Relaxed surfaces of In3Se2 (R-3m)

Miller indices refer to the conventional cell with roughly a = 4.0 Å, c = 33.3 Å. A slab's termination, or an adsorbate's site, needn't be the most stable one. Unless it was free, the lattice is the bulk crystal's, which may come from another functional.

A (10-17) slab (18 In and 12 Se atoms), relaxed in r2SCAN+rVV10 with the first 14 atoms held:
30
Lattice="3.91 0 0 -1.955 13.8313 0 0 0 31.0747" pbc="T T F"
In 0 10.306 12.562
Se 1.955 12.043 12.729
Se 0 2.079 12.787
In 1.955 3.816 12.954
In 0 8.028 14.148
In 1.955 12.24 15.342
Se 1.955 0.146 15.508
Se 1.955 4.013 15.567
In 0 5.75 15.733
In 1.955 9.963 16.927
In 1.955 0.343 18.121
Se 0 2.081 18.287
Se 0 5.948 18.346
In 1.955 7.685 18.512
Se 1.955 6.278 8.05
In 0 12.314 7.984
Se 1.955 1.079 9.042
In 0 5.165 9.56
Se 0 9.895 9.868
In 1.955 8.073 10.002
In 0 2.358 10.147
In 1.955 6.539 12.302
In 0 11.452 18.773
In 0 1.801 20.928
In 0 9.918 21.073
Se 1.955 8.095 21.206
In 1.955 12.826 21.515
Se 1.955 3.08 22.033
Se 0 11.713 23.025
In 1.955 5.677 23.09

A (10-17) slab (18 In and 12 Se atoms), relaxed in r2SCAN+rVV10 with the first 14 atoms held:
30
Lattice="3.91 0 0 -1.955 13.8313 0 0 0 30.8496" pbc="T T F"
In 1.955 4.212 12.562
Se 0 5.949 12.729
Se 0 9.816 12.787
In 1.955 11.553 12.954
In 1.955 1.934 14.148
In 0 6.146 15.342
Se 1.955 7.884 15.508
Se 1.955 11.751 15.567
In 0 13.488 15.733
In 0 3.869 16.927
In 1.955 8.081 18.121
Se 0 9.818 18.287
Se 0 13.685 18.346
In 0 1.591 18.512
Se 0 5.796 6.698
Se 0 0.055 8.104
In 1.955 6.34 8.15
In 0 12.843 9.697
In 0 2.005 9.9
Se 1.955 3.836 9.853
Se 1.955 8.089 10.05
In 0 9.916 10.086
In 0 0.429 12.191
In 1.955 5.193 18.871
In 0 6.764 20.544
In 0 9.645 20.98
Se 0 2.153 21.105
In 1.955 4.033 21.78
Se 1.955 10.976 22.011
In 1.955 13.676 22.932

A (0001) slab (3 In and 2 Se atoms), relaxed in r2SCAN+rVV10 with the first atom held:
5
Lattice="3.91 0 0 -1.955 3.3862 0 0 0 22.552" pbc="T T F"
In 0 2.257 11.276
Se 0 0 7.171
In 0 2.257 8.501
In 0 2.257 14.051
Se 1.955 1.129 15.381

A (01-18) slab (18 In and 12 Se atoms), relaxed in r2SCAN+rVV10 with the first 14 atoms held:
30
Lattice="3.91 0 0 0 14.5057 0 0 0 29.4355" pbc="T T F"
Se 0 0.403 11.532
In 1.955 6.01 11.665
In 0 12.462 12.47
Se 1.955 3.563 12.603
In 1.955 8.182 13.393
Se 1.955 12.801 14.182
In 0 3.902 14.315
In 1.955 10.354 15.12
Se 0 1.455 15.254
In 0 6.074 16.043
Se 0 10.693 16.832
In 1.955 1.794 16.965
In 0 8.246 17.77
Se 1.955 13.853 17.904
In 0 3.079 7.49
Se 1.955 1.13 7.714
Se 1.955 9.337 7.665
In 0 8.485 9.198
In 1.955 11.261 9.707
Se 0 5.898 9.844
In 1.955 14.261 9.833
In 0 9.769 11.697
In 1.955 4.488 17.738
Se 1.955 8.358 19.592
In 0 14.501 19.602
In 0 2.995 19.729
In 1.955 5.771 20.237
Se 0 13.127 21.722
Se 0 4.919 21.771
In 1.955 11.177 21.946

A (01-15) slab (30 In and 20 Se atoms), relaxed in r2SCAN+rVV10 with the first 24 atoms held:
50
Lattice="7.82 0 0 1.955 12.6779 0 0 0 29.5008" pbc="T T F"
In 1.955 0.978 11.438
In 5.865 0.978 11.438
In 1.955 7.178 11.999
In 5.865 7.178 11.999
Se 3.91 1.667 13.041
Se 7.82 1.667 13.041
In 1.955 9.663 13.234
In 5.865 9.663 13.234
Se 1.955 4.981 13.428
Se 5.865 4.981 13.428
In 1.955 12.148 14.47
In 5.865 12.148 14.47
In 3.91 5.671 15.031
In 7.82 5.671 15.031
Se 1.955 0.16 16.073
Se 5.865 0.16 16.073
In 3.91 8.156 16.266
In 7.82 8.156 16.266
Se 3.91 3.474 16.46
Se 7.82 3.474 16.46
In 3.91 10.641 17.502
In 7.82 10.641 17.502
In 1.955 4.163 18.063
In 5.865 4.163 18.063
Se 5.869 8.797 7.225
Se 1.953 9.079 7.346
In 7.822 1.236 8.589
In 3.893 0.44 8.692
In 4.037 8.792 8.958
In 7.692 8.803 8.971
In 1.971 11.133 9.038
Se 2.068 2.598 9.347
Se 5.739 2.579 9.334
Se 3.903 6.554 10.341
Se 7.827 6.553 10.338
In 4.183 10.854 11.044
In 7.611 10.845 11.072
In 6.074 6.974 18.429
In 1.682 6.965 18.456
Se 1.962 11.265 19.159
Se 5.858 11.266 19.162
Se 1.842 2.543 20.153
Se 5.991 2.562 20.167
In 3.894 6.685 20.463
In 1.828 9.027 20.543
In 5.993 9.016 20.53
In 7.837 4.701 20.808
In 3.908 3.905 20.912
Se 3.912 8.74 22.155
Se 7.816 9.022 22.275
